Relaxed surfaces of NaCu6In6 (Immm)

Miller indices refer to the conventional cell with roughly a = 5.5 Å, b = 9.2 Å, c = 9.3 Å. A slab's termination, or an adsorbate's site, needn't be the most stable one. Unless it was free, the lattice is the bulk crystal's, which may come from another functional.

A (010) slab (12 Cu, 12 In and 2 Na atoms), relaxed in RPBE with the first 12 atoms held:
26
Lattice="5.5318 0 0 0 9.458 0 0 0 22.6581" pbc="T T F"
Na 0 0 10.558
In 2.766 1.654 10.558
In 0 3.198 10.558
In 0 6.26 10.558
In 2.766 7.804 10.558
In 2.766 4.729 12.1
Cu 2.766 0 12.841
Cu 1.383 2.364 12.903
Cu 4.149 2.364 12.903
Cu 1.383 7.093 12.903
Cu 4.149 7.093 12.903
Cu 0 4.729 12.965
In 0 0 7.461
In 2.766 4.729 8.041
Cu 1.353 2.313 8.248
Cu 4.179 2.313 8.248
Cu 0 4.729 8.237
Cu 1.353 7.145 8.248
Cu 4.179 7.145 8.248
Cu 2.766 0 8.251
In 0 0 13.721
In 0 3.086 15.285
In 0 6.372 15.285
In 2.766 1.519 15.356
In 2.766 7.939 15.356
Na 2.766 4.729 16.103

A (010) slab (12 Cu, 12 In and 2 Na atoms), relaxed in RPBE with the first 13 atoms held:
26
Lattice="5.5318 0 0 0 9.458 0 0 0 22.6581" pbc="T T F"
In 0 0 6.211
In 2.766 4.729 6.791
Cu 2.766 0 7.001
Cu 1.353 2.313 6.998
Cu 4.179 2.313 6.998
Cu 0 4.729 6.987
Cu 1.353 7.145 6.998
Cu 4.179 7.145 6.998
Na 0 0 9.308
In 2.766 1.654 9.308
In 0 3.198 9.308
In 0 6.26 9.308
In 2.766 7.804 9.308
Cu 2.766 0 11.59
Cu 1.369 2.328 11.644
Cu 4.163 2.328 11.644
In 2.766 4.729 11.59
Cu 1.369 7.13 11.644
Cu 4.163 7.13 11.644
Cu 0 4.729 11.675
In 0 0 12.478
In 2.766 1.538 14.119
In 0 3.121 14.066
In 0 6.337 14.066
In 2.766 7.92 14.119
Na 2.766 4.729 15.312

A (010) slab (12 Cu, 12 In and 2 Na atoms), relaxed in RPBE with the first 13 atoms held:
26
Lattice="5.5318 0 0 0 9.458 0 0 0 22.6581" pbc="T T F"
Na 2.766 4.729 5.305
In 2.766 1.519 6.052
In 0 3.086 6.123
In 0 6.372 6.123
In 2.766 7.939 6.052
In 0 0 7.687
Cu 0 4.729 8.443
Cu 1.383 2.364 8.505
Cu 4.149 2.364 8.505
Cu 1.383 7.093 8.505
Cu 4.149 7.093 8.505
Cu 2.766 0 8.568
In 2.766 4.729 9.308
Na 0 0 10.79
In 2.766 1.668 10.883
In 0 3.207 10.867
In 0 6.251 10.867
In 2.766 7.79 10.883
Cu 2.766 0 13.17
Cu 1.349 2.32 13.183
Cu 4.182 2.32 13.183
Cu 0 4.729 13.196
Cu 1.349 7.138 13.183
Cu 4.182 7.138 13.183
In 2.766 4.729 13.394
In 0 0 13.926

A (010) slab with C added as an adsorbate (1 C, 24 Cu, 24 In and 4 Na atoms), relaxed in RPBE with the first 26 atoms held:
53
Lattice="5.5318 9.458 0 -5.5318 9.458 0 0 0 22.6581" pbc="T T F"
Na -2.766 4.729 5.305
Na 2.766 4.729 5.305
In 0 3.086 6.123
In 0 6.372 6.123
In -2.766 7.939 6.052
In 2.766 7.939 6.052
In -2.766 10.977 6.052
In 2.766 10.977 6.052
In 0 12.544 6.123
In 0 15.83 6.123
In 0 0 7.687
In 0 9.458 7.687
Cu 0 4.729 8.443
Cu 0 14.187 8.443
Cu -1.383 2.364 8.505
Cu 1.383 2.364 8.505
Cu -4.149 7.093 8.505
Cu -1.383 7.093 8.505
Cu 1.383 7.093 8.505
Cu 4.149 7.093 8.505
Cu -1.383 11.822 8.505
Cu 1.383 11.822 8.505
Cu -2.766 9.458 8.568
Cu 2.766 9.458 8.568
In -2.766 4.729 9.308
In 2.766 4.729 9.308
In -0.036 3.22 10.848
In -0.062 6.269 10.83
In -2.766 7.859 10.803
Na 0.017 9.464 10.821
Na 5.514 9.464 10.821
In -2.766 11.153 10.835
In 0.036 12.678 10.848
In 0.062 15.727 10.83
In 2.766 7.709 10.863
In 2.766 11.097 10.882
Cu 1.401 2.525 13.145
Cu -4.024 7.267 13.14
Cu -1.508 7.267 13.14
Cu -2.766 9.624 13.13
Cu -1.401 11.983 13.145
Cu -0.03 4.76 13.171
Cu 1.392 11.809 13.188
Cu 4.139 11.809 13.188
Cu 0.03 14.218 13.171
In -2.766 4.802 13.346
Cu 0.906 7.24 13.291
C 2.766 7.436 13.291
Cu 2.766 9.422 13.327
Cu -0.906 16.698 13.291
In 2.766 4.999 13.442
In -5.379 9.667 13.993
In -0.152 9.667 13.993

A (010) slab with C added as an adsorbate (1 C, 24 Cu, 24 In and 4 Na atoms), relaxed in RPBE with the first 26 atoms held:
53
Lattice="5.5318 9.458 0 -5.5318 9.458 0 0 0 22.6581" pbc="T T F"
Na -2.766 4.729 5.305
Na 2.766 4.729 5.305
In 0 3.086 6.123
In 0 6.372 6.123
In -2.766 7.939 6.052
In 2.766 7.939 6.052
In -2.766 10.977 6.052
In 2.766 10.977 6.052
In 0 12.544 6.123
In 0 15.83 6.123
In 0 0 7.687
In 0 9.458 7.687
Cu 0 4.729 8.443
Cu 0 14.187 8.443
Cu -1.383 2.364 8.505
Cu 1.383 2.364 8.505
Cu -4.149 7.093 8.505
Cu -1.383 7.093 8.505
Cu 1.383 7.093 8.505
Cu 4.149 7.093 8.505
Cu -1.383 11.822 8.505
Cu 1.383 11.822 8.505
Cu -2.766 9.458 8.568
Cu 2.766 9.458 8.568
In -2.766 4.729 9.308
In 2.766 4.729 9.308
Na 0 9.439 10.791
In -2.731 11.138 10.824
In 2.731 11.138 10.824
In 0 12.708 10.806
In 0 15.75 10.823
Na 0 18.889 10.767
In 0 3.128 10.884
In 0 6.171 10.898
In -2.74 7.784 10.855
In 2.74 7.784 10.855
Cu -4.222 7.296 13.138
Cu 4.222 7.296 13.138
Cu -2.687 9.455 13.133
Cu 2.687 9.455 13.133
Cu -1.244 11.855 13.118
Cu 1.244 11.855 13.118
Cu -1.302 7.161 13.177
Cu 1.302 7.161 13.177
Cu 0 14.305 13.154
Cu 0 4.625 13.332
Cu -3.692 11.832 13.296
Cu 3.692 11.832 13.296
In -2.859 4.891 13.415
In 2.859 4.891 13.415
C 0 2.65 13.457
In 0 0.246 13.907
In 0 9.526 13.919

A (010) slab with C added as an adsorbate (1 C, 24 Cu, 24 In and 4 Na atoms), relaxed in RPBE with the first 26 atoms held:
53
Lattice="5.5318 9.458 0 -5.5318 9.458 0 0 0 22.6581" pbc="T T F"
Na -2.766 4.729 5.305
Na 2.766 4.729 5.305
In 0 3.086 6.123
In 0 6.372 6.123
In -2.766 7.939 6.052
In 2.766 7.939 6.052
In -2.766 10.977 6.052
In 2.766 10.977 6.052
In 0 12.544 6.123
In 0 15.83 6.123
In 0 0 7.687
In 0 9.458 7.687
Cu 0 4.729 8.443
Cu 0 14.187 8.443
Cu -1.383 2.364 8.505
Cu 1.383 2.364 8.505
Cu -4.149 7.093 8.505
Cu -1.383 7.093 8.505
Cu 1.383 7.093 8.505
Cu 4.149 7.093 8.505
Cu -1.383 11.822 8.505
Cu 1.383 11.822 8.505
Cu -2.766 9.458 8.568
Cu 2.766 9.458 8.568
In -2.766 4.729 9.308
In 2.766 4.729 9.308
In 0.008 6.206 10.805
In 2.723 7.787 10.827
Na -0.041 9.458 10.794
In 2.723 11.129 10.827
In 0.008 12.71 10.805
In 0.001 3.178 10.868
In -2.757 7.743 10.855
In -2.757 11.173 10.855
In 0.001 15.738 10.868
Na 5.496 9.458 11.119
Cu 2.545 9.458 13.045
Cu 4.023 7.046 13.12
Cu -1.272 7.132 13.114
Cu 1.325 7.072 13.148
Cu -2.534 9.458 13.099
Cu -1.272 11.784 13.114
Cu 1.325 11.844 13.148
Cu 4.023 11.869 13.12
Cu -0.111 4.728 13.159
Cu -4.399 7.557 13.196
Cu -4.399 11.359 13.196
Cu -0.111 14.188 13.159
In 2.632 4.58 13.311
In 2.632 14.336 13.311
C -4.336 9.458 13.695
In 0.03 9.458 13.914
In 4.695 9.458 14.538

A (010) slab (24 Cu, 24 In and 4 Na atoms), relaxed in RPBE with the first 26 atoms held:
52
Lattice="5.5318 9.458 0 -5.5318 9.458 0 0 0 22.6581" pbc="T T F"
Na -2.766 4.729 5.305
Na 2.766 4.729 5.305
In 0 3.086 6.123
In 0 6.372 6.123
In -2.766 7.939 6.052
In 2.766 7.939 6.052
In -2.766 10.977 6.052
In 2.766 10.977 6.052
In 0 12.544 6.123
In 0 15.83 6.123
In 0 0 7.687
In 0 9.458 7.687
Cu 0 4.729 8.443
Cu 0 14.187 8.443
Cu -1.383 2.364 8.505
Cu 1.383 2.364 8.505
Cu -4.149 7.093 8.505
Cu -1.383 7.093 8.505
Cu 1.383 7.093 8.505
Cu 4.149 7.093 8.505
Cu -1.383 11.822 8.505
Cu 1.383 11.822 8.505
Cu -2.766 9.458 8.568
Cu 2.766 9.458 8.568
In -2.766 4.729 9.308
In 2.766 4.729 9.308
In 0 3.208 10.846
In -0.001 6.246 10.846
Na 0.004 9.455 10.784
Na 5.528 9.455 10.784
In 0 12.666 10.846
In 0.001 15.704 10.846
In -2.766 7.775 10.869
In 2.766 7.765 10.87
In -2.766 11.141 10.869
In 2.766 11.143 10.867
Cu -2.766 9.457 13.149
Cu 2.766 9.456 13.139
Cu -1.342 2.317 13.166
Cu 1.342 2.316 13.167
Cu -0.001 4.728 13.184
Cu -1.348 7.135 13.171
Cu 1.33 7.138 13.165
Cu -1.342 11.774 13.167
Cu 1.342 11.774 13.166
Cu 0.001 14.186 13.184
Cu -1.33 16.596 13.165
Cu 1.348 16.593 13.171
In 2.766 4.729 13.348
In 2.766 14.183 13.35
In -5.529 9.456 13.914
In -0.002 9.456 13.914

A (010) slab with CO added as an adsorbate (1 C, 24 Cu, 24 In, 4 Na and 1 O atoms), relaxed in RPBE with the first 26 atoms held:
54
Lattice="5.5318 9.458 0 -5.5318 9.458 0 0 0 22.6581" pbc="T T F"
Na -2.766 4.729 5.305
Na 2.766 4.729 5.305
In 0 3.086 6.123
In 0 6.372 6.123
In -2.766 7.939 6.052
In 2.766 7.939 6.052
In -2.766 10.977 6.052
In 2.766 10.977 6.052
In 0 12.544 6.123
In 0 15.83 6.123
In 0 0 7.687
In 0 9.458 7.687
Cu 0 4.729 8.443
Cu 0 14.187 8.443
Cu -1.383 2.364 8.505
Cu 1.383 2.364 8.505
Cu -4.149 7.093 8.505
Cu -1.383 7.093 8.505
Cu 1.383 7.093 8.505
Cu 4.149 7.093 8.505
Cu -1.383 11.822 8.505
Cu 1.383 11.822 8.505
Cu -2.766 9.458 8.568
Cu 2.766 9.458 8.568
In -2.766 4.729 9.308
In 2.766 4.729 9.308
Na 0 0.018 10.789
In -2.776 7.78 10.84
In 2.776 7.78 10.84
Na 0 9.44 10.789
In -2.756 11.135 10.841
In 2.756 11.135 10.841
In 0 12.658 10.825
In 0 15.715 10.825
In 0 3.23 10.903
In 0 6.228 10.901
Cu -1.371 7.193 13.131
Cu 1.371 7.193 13.131
Cu -2.767 9.456 13.141
Cu 2.767 9.456 13.141
Cu -4.161 11.719 13.133
Cu 4.161 11.719 13.133
Cu -1.338 11.765 13.141
Cu 1.338 11.765 13.141
Cu -1.339 16.603 13.142
Cu 1.339 16.603 13.142
In -2.725 14.184 13.216
Cu 0 14.185 13.154
In 2.725 14.184 13.216
Cu 0 4.726 13.365
In 0 9.474 13.919
In 0 18.894 13.919
C 0 4.753 15.24
O 0 4.774 16.395

A (010) slab with CO added as an adsorbate (1 C, 24 Cu, 24 In, 4 Na and 1 O atoms), relaxed in RPBE with the first 26 atoms held:
54
Lattice="5.5318 9.458 0 -5.5318 9.458 0 0 0 22.6581" pbc="T T F"
Na -2.766 4.729 5.305
Na 2.766 4.729 5.305
In 0 3.086 6.123
In 0 6.372 6.123
In -2.766 7.939 6.052
In 2.766 7.939 6.052
In -2.766 10.977 6.052
In 2.766 10.977 6.052
In 0 12.544 6.123
In 0 15.83 6.123
In 0 0 7.687
In 0 9.458 7.687
Cu 0 4.729 8.443
Cu 0 14.187 8.443
Cu -1.383 2.364 8.505
Cu 1.383 2.364 8.505
Cu -4.149 7.093 8.505
Cu -1.383 7.093 8.505
Cu 1.383 7.093 8.505
Cu 4.149 7.093 8.505
Cu -1.383 11.822 8.505
Cu 1.383 11.822 8.505
Cu -2.766 9.458 8.568
Cu 2.766 9.458 8.568
In -2.766 4.729 9.308
In 2.766 4.729 9.308
In -2.764 7.78 10.847
Na 0.024 9.446 10.79
Na -5.525 9.464 10.782
In -2.74 11.118 10.834
In 0.009 12.653 10.829
In -0.023 15.711 10.828
In 0.013 3.208 10.864
In -0.006 6.226 10.86
In 2.76 7.782 10.867
In 2.791 11.164 10.892
Cu -2.766 9.424 13.145
Cu -4.099 11.692 13.124
Cu 1.297 16.629 13.132
Cu -1.358 7.144 13.156
Cu 1.327 7.148 13.177
Cu 4.159 7.125 13.151
Cu 2.746 9.466 13.159
Cu -1.35 11.774 13.157
Cu 1.322 11.774 13.163
Cu -0.08 14.178 13.156
In 2.636 14.244 13.162
Cu -1.324 2.333 13.323
Cu -0.023 4.75 13.291
In 2.741 4.728 13.336
In -0.022 9.465 13.918
In -0.022 18.872 13.909
C -0.501 3.534 14.789
O -0.467 3.478 15.963

A (010) slab (12 Cu, 12 In and 2 Na atoms), relaxed in r2SCAN with the first 12 atoms held:
26
Lattice="5.3659 0 0 0 9.2094 0 0 0 22.4593" pbc="T T F"
Na 0 0 10.476
In 2.683 1.618 10.476
In 0 3.12 10.476
In 0 6.089 10.476
In 2.683 7.592 10.476
In 2.683 4.605 11.983
Cu 2.683 0 12.696
Cu 1.341 2.302 12.763
Cu 4.024 2.302 12.763
Cu 0 4.605 12.829
Cu 1.341 6.907 12.763
Cu 4.024 6.907 12.763
In 0 0 7.477
In 2.683 4.605 7.948
Cu 2.683 0 8.243
Cu 1.314 2.258 8.231
Cu 4.052 2.258 8.231
Cu 0 4.605 8.213
Cu 1.314 6.952 8.231
Cu 4.052 6.952 8.231
In 0 0 13.509
In 2.683 1.496 15.123
In 0 3.035 15.069
In 0 6.175 15.069
In 2.683 7.714 15.123
Na 2.683 4.605 16.19

A (010) slab (12 Cu, 12 In and 2 Na atoms), relaxed in r2SCAN with the first 13 atoms held:
26
Lattice="5.3659 0 0 0 9.2094 0 0 0 22.4593" pbc="T T F"
In 0 0 6.227
In 2.683 4.605 6.698
Cu 2.683 0 6.993
Cu 1.314 2.258 6.981
Cu 4.052 2.258 6.981
Cu 0 4.605 6.963
Cu 1.314 6.952 6.981
Cu 4.052 6.952 6.981
Na 0 0 9.226
In 2.683 1.618 9.226
In 0 3.12 9.226
In 0 6.089 9.226
In 2.683 7.592 9.226
Cu 2.683 0 11.452
Cu 1.331 2.274 11.503
Cu 4.035 2.274 11.503
Cu 0 4.605 11.53
In 2.683 4.605 11.501
Cu 1.331 6.936 11.503
Cu 4.035 6.936 11.503
In 0 0 12.252
In 0 3.043 13.842
In 0 6.166 13.842
In 2.683 1.5 13.895
In 2.683 7.71 13.895
Na 2.683 4.605 15.214

A (010) slab with H added as an adsorbate (12 Cu, 1 H, 12 In and 2 Na atoms), relaxed in r2SCAN with the first 13 atoms held:
27
Lattice="5.3659 0 0 0 9.2094 0 0 0 22.4593" pbc="T T F"
Na 2.683 4.605 5.02
In 2.683 1.496 6.086
In 0 3.035 6.14
In 0 6.175 6.14
In 2.683 7.714 6.086
In 0 0 7.7
Cu 1.341 2.302 8.447
Cu 4.024 2.302 8.447
Cu 0 4.605 8.38
Cu 1.341 6.907 8.447
Cu 4.024 6.907 8.447
Cu 2.683 0 8.513
In 2.683 4.605 9.226
Na 0.001 0.005 10.719
In 0 6.101 10.699
In 2.683 1.612 10.758
In 0 3.154 10.773
In 2.683 7.578 10.802
Cu 2.682 0.018 13.006
Cu 1.316 2.296 12.999
Cu 4.049 2.296 12.999
Cu 5.365 4.63 13.044
Cu 1.307 6.974 13.062
Cu 4.058 6.975 13.063
In 2.682 4.6 13.224
In 5.365 0.09 13.741
H 5.365 6.161 13.855

A (010) slab with H added as an adsorbate (12 Cu, 1 H, 12 In and 2 Na atoms), relaxed in r2SCAN with the first 13 atoms held:
27
Lattice="5.3659 0 0 0 9.2094 0 0 0 22.4593" pbc="T T F"
Na 2.683 4.605 5.02
In 2.683 1.496 6.086
In 0 3.035 6.14
In 0 6.175 6.14
In 2.683 7.714 6.086
In 0 0 7.7
Cu 1.341 2.302 8.447
Cu 4.024 2.302 8.447
Cu 0 4.605 8.38
Cu 1.341 6.907 8.447
Cu 4.024 6.907 8.447
Cu 2.683 0 8.513
In 2.683 4.605 9.226
Na 0.006 0 10.73
In 5.361 3.12 10.72
In 5.361 6.089 10.72
In 2.681 1.601 10.776
In 2.681 7.609 10.776
Cu 2.66 0 13.042
Cu 1.241 2.274 12.973
Cu 4.034 2.323 12.961
Cu 5.306 4.605 12.999
Cu 1.241 6.935 12.973
Cu 4.034 6.886 12.961
In 2.607 4.605 13.266
In 0.016 0 13.772
H 3.473 0 14.411

A (010) slab with H added as an adsorbate (12 Cu, 1 H, 12 In and 2 Na atoms), relaxed in r2SCAN with the first 13 atoms held:
27
Lattice="5.3659 0 0 0 9.2094 0 0 0 22.4593" pbc="T T F"
Na 2.683 4.605 5.02
In 2.683 1.496 6.086
In 0 3.035 6.14
In 0 6.175 6.14
In 2.683 7.714 6.086
In 0 0 7.7
Cu 1.341 2.302 8.447
Cu 4.024 2.302 8.447
Cu 0 4.605 8.38
Cu 1.341 6.907 8.447
Cu 4.024 6.907 8.447
Cu 2.683 0 8.513
In 2.683 4.605 9.226
Na 0.013 0 10.711
In 2.693 1.617 10.734
In 2.693 7.592 10.734
In 5.357 3.125 10.755
In 5.357 6.084 10.755
Cu 2.729 0 12.979
Cu 1.362 2.249 12.976
Cu 4.091 2.208 12.967
Cu 0.011 4.605 13.042
Cu 1.362 6.961 12.976
Cu 4.091 7.001 12.967
In 2.665 4.605 13.312
In 0.073 0 13.719
H 4.477 4.605 14.323

A (010) slab (18 Cu, 18 In and 3 Na atoms), relaxed in r2SCAN with the first 13 atoms held:
39
Lattice="5.3659 0 0 0 9.2094 0 0 0 27.0325" pbc="T T F"
In 2.683 4.605 11.983
Cu 2.683 0 12.696
Cu 1.341 2.302 12.763
Cu 4.024 2.302 12.763
Cu 0 4.605 12.829
Cu 1.341 6.907 12.763
Cu 4.024 6.907 12.763
In 0 0 13.542
In 2.683 1.485 15.049
In 0 2.987 15.049
Na 2.683 4.605 15.049
In 0 6.223 15.049
In 2.683 7.725 15.049
In 0 0 7.532
In 2.683 4.605 7.993
Cu 1.308 2.257 8.247
Cu 4.058 2.257 8.247
Cu 0 4.605 8.24
Cu 1.308 6.952 8.247
Cu 4.058 6.952 8.247
Cu 2.683 0 8.266
Na 0 0 10.546
In 2.683 1.631 10.476
In 0 3.122 10.486
In 0 6.088 10.486
In 2.683 7.579 10.476
In 0 0 17.268
Cu 1.353 2.34 17.32
Cu 4.013 2.34 17.32
Cu 0 4.605 17.269
Cu 1.353 6.869 17.32
Cu 4.013 6.869 17.32
Cu 2.683 0 17.359
In 2.683 4.605 18.099
In 2.683 1.586 19.666
In 0 3.114 19.719
In 0 6.096 19.719
In 2.683 7.624 19.666
Na 0 0 20.962

A (101) slab (18 Cu, 18 In and 3 Na atoms), relaxed in r2SCAN with the first 13 atoms held:
39
Lattice="7.0225 0 0 -1.0662 6.9411 0 0 0 27.2253" pbc="T T F"
In 4.937 1.79 12.046
In 0.98 5.185 12.113
Cu 2.486 0.88 12.861
Cu 0.421 2.564 12.861
Cu 5.464 4.35 12.861
Cu 3.486 6.136 12.861
In 2.927 3.515 13.608
In -1.03 6.91 13.675
Cu 1.461 1.759 15.179
Na 4.972 1.759 15.179
In -0.053 4.086 15.179
Cu 4.439 5.23 15.179
In 1.91 6.373 15.179
In 7.011 0.01 7.435
In 2.967 3.48 7.626
Cu 2.413 0.873 8.403
Cu 0.477 2.54 8.399
Cu 5.46 4.423 8.403
Cu 3.518 6.084 8.399
In 4.983 1.751 8.781
In 0.953 5.209 8.787
Na 7.014 0.007 10.543
Cu 3.5 0.007 10.568
In 1.994 2.352 10.618
Cu 6.481 3.481 10.568
In 3.934 4.614 10.618
In 2.895 3.542 16.793
In -1.061 6.937 16.809
Cu 2.516 0.943 17.416
Cu 0.423 2.619 17.409
Cu 5.406 4.311 17.416
Cu 3.432 6.125 17.409
In 4.986 1.748 18.432
In 0.907 5.248 18.456
Cu 3.491 0.031 19.591
Cu 6.456 3.486 19.591
In 0.956 1.176 19.828
In 4.939 5.817 19.828
Na 2.942 3.501 20.508

A (001) slab (18 Cu, 18 In and 3 Na atoms), relaxed in r2SCAN with the first 13 atoms held:
39
Lattice="5.3659 0 0 0 9.1464 0 0 0 27.1496" pbc="T T F"
In 2.683 4.573 12.015
In 2.683 0 12.148
Cu 1.341 2.287 12.833
Cu 4.024 2.287 12.833
Cu 1.341 6.86 12.833
Cu 4.024 6.86 12.833
In 0 4.573 13.517
In 0 0 13.65
In 2.683 1.507 15.135
Cu 0 2.353 15.135
Na 2.683 4.573 15.135
Cu 0 6.793 15.135
In 2.683 7.639 15.135
In 0 0 7.439
In 0 4.573 7.585
Cu 1.285 2.239 8.378
Cu 4.081 2.239 8.378
Cu 1.285 6.907 8.378
Cu 4.081 6.907 8.378
In 2.683 0 8.723
In 2.683 4.573 8.83
Na 0 0 10.536
Cu 2.683 2.227 10.543
Cu 2.683 6.919 10.543
In 0 3.087 10.59
In 0 6.059 10.59
In 0 0 16.746
In 0 4.573 16.776
Cu 1.339 2.321 17.369
Cu 4.027 2.321 17.369
Cu 1.339 6.826 17.369
Cu 4.027 6.826 17.369
In 2.683 0 18.26
In 2.683 4.573 18.442
Cu 2.683 2.23 19.517
Cu 2.683 6.916 19.517
In 0 3.084 19.833
In 0 6.062 19.833
Na 0 0 20.329

A (110) slab (18 Cu, 18 In and 3 Na atoms), relaxed in r2SCAN with the first 13 atoms held:
39
Lattice="7.0225 0 0 0.9839 6.9533 0 0 0 27.514" pbc="T T F"
Cu 5.536 4.807 12.038
In 1.997 1.734 12.399
In 4.937 0.331 13.162
Cu 6.489 2.586 13.162
In 1.02 4.842 13.162
Cu 3.47 6.063 13.162
In 3.96 3.439 13.924
Cu 0.421 0.365 14.285
In 2.927 0.575 15.476
Cu 5.464 1.696 15.476
In 0.98 2.817 15.476
Cu 2.445 5.173 15.476
Na 5.956 5.173 15.476
In 3.86 3.352 7.85
Cu 7.713 6.698 7.986
In 6.971 2.305 8.289
In 3.259 6.579 8.289
Cu 4.6 0.876 8.715
Cu 1.512 4.432 8.715
In 5.946 5.164 9.107
Cu 2.403 2.087 9.711
Na 0.018 0.016 10.766
In 5.005 2.374 10.874
Cu 7.495 3.468 10.866
In 3.052 4.623 10.874
Cu 4.484 6.935 10.866
Cu 3.449 2.995 16.647
In 8 6.948 17.115
Cu 4.437 0.789 17.69
Cu 1.403 4.282 17.69
In 5.905 3.081 17.793
In 3.878 5.415 17.793
Cu 6.444 5.596 18.843
In 2.12 1.841 18.906
Cu 7.406 3.512 19.87
Cu 4.515 6.841 19.87
In 5.97 1.086 20.164
In 1.911 5.759 20.164
Na 4.445 3.86 20.888
